Relaxed point defects in Sc6Bi5Te (C2/m)

Each is one defect in a periodic cell, named by the atoms that it adds and removes. Nearby atoms may have rearranged, and its site needn't be the most stable one. Unless it was free, the lattice is the bulk crystal's, which may come from another functional.

One Sc vacancy (Bi20Sc23Te4), relaxed in r2SCAN+rVV10:
47
Lattice="-6.0796 -6.3281 6.8822 -6.0796 6.3281 6.8822 -2.4374 25.3124 -13.7651" pbc="T T T"
Bi -3.66 23.201 -10.321
Sc -2.419 16.842 -8.63
Sc -6.09 23.171 -8.557
Sc -6.041 27.433 -8.619
Bi -4.86 16.882 -6.883
Bi -8.495 27.414 -6.88
Bi -8.486 19.043 -6.843
Bi -4.932 21.085 -6.836
Bi -8.482 23.146 -6.835
Sc -3.668 14.779 -5.157
Sc -7.314 16.905 -5.177
Sc -7.288 25.269 -5.172
Bi -9.668 21.095 -3.49
Bi -2.418 8.436 -3.419
Bi -6.107 14.767 -3.445
Te -6.075 18.973 -3.425
Te -9.74 25.311 -3.441
Sc -4.879 8.461 -1.745
Sc -4.906 12.629 -1.74
Sc -8.543 14.778 -1.689
Sc -8.529 19.01 -1.748
Sc -12.188 25.329 -1.675
Bi -3.647 6.33 0
Bi -7.304 8.429 0.007
Bi -7.308 12.651 0.004
Bi -7.312 16.889 0.004
Bi -10.939 18.982 0.002
Sc -2.385 0.019 1.706
Sc -6.062 6.321 1.709
Sc -6.088 10.535 1.712
Sc -9.748 12.685 1.71
Sc -9.771 16.838 1.727
Te -4.857 -0.004 3.437
Bi -4.854 4.22 3.439
Te -8.513 6.328 3.439
Bi -8.512 10.548 3.438
Bi -12.197 16.813 3.398
Sc -10.957 10.554 5.149
Sc -7.284 -0.03 5.201
Sc -7.267 4.235 5.197
Sc -7.272 8.451 5.201
Bi -9.729 4.227 6.884
Bi -9.741 8.421 6.868
Sc -8.487 -2.146 8.586
Sc -8.51 2.125 8.584
Sc -12.17 8.454 8.593
Bi -10.938 2.109 10.318

One Te vacancy (Bi20Sc24Te3), relaxed in r2SCAN+rVV10:
47
Lattice="-6.0796 -6.3281 6.8822 -6.0796 6.3281 6.8822 -2.4374 25.3124 -13.7651" pbc="T T T"
Bi -3.653 23.186 -10.324
Sc -2.43 16.866 -8.596
Sc -6.077 23.182 -8.601
Sc -6.077 27.443 -8.601
Bi -4.865 16.89 -6.898
Bi -8.495 18.984 -6.893
Bi -4.865 21.079 -6.898
Bi -8.52 23.218 -6.867
Bi -8.52 27.407 -6.867
Sc -3.66 14.779 -5.164
Sc -7.308 16.854 -5.165
Sc -7.308 21.115 -5.165
Sc -7.291 25.312 -5.167
Bi -2.434 8.439 -3.441
Bi -6.096 14.757 -3.438
Te -6.082 18.984 -3.438
Bi -9.732 21.111 -3.442
Sc -4.859 8.447 -1.716
Sc -4.877 12.656 -1.705
Sc -8.509 14.775 -1.713
Sc -8.541 18.984 -1.71
Sc -12.173 25.312 -1.716
Bi -3.643 6.328 0.015
Bi -7.311 8.443 -0.012
Bi -7.304 12.656 -0.015
Bi -7.311 16.869 -0.012
Bi -10.97 18.984 0.01
Sc -2.407 0 1.71
Sc -6.071 6.328 1.705
Sc -6.089 10.538 1.716
Sc -9.717 12.656 1.701
Sc -9.739 16.861 1.718
Te -4.865 0 3.438
Bi -4.852 4.227 3.437
Te -8.514 6.328 3.441
Bi -8.514 10.546 3.441
Bi -12.175 16.883 3.445
Sc -7.311 0 5.181
Sc -7.288 4.205 5.164
Sc -7.288 8.451 5.164
Sc -10.938 10.538 5.166
Bi -9.716 4.213 6.894
Bi -9.716 8.443 6.894
Sc -8.518 -2.118 8.595
Sc -8.518 2.118 8.595
Sc -12.168 8.447 8.598
Bi -10.931 2.101 10.319
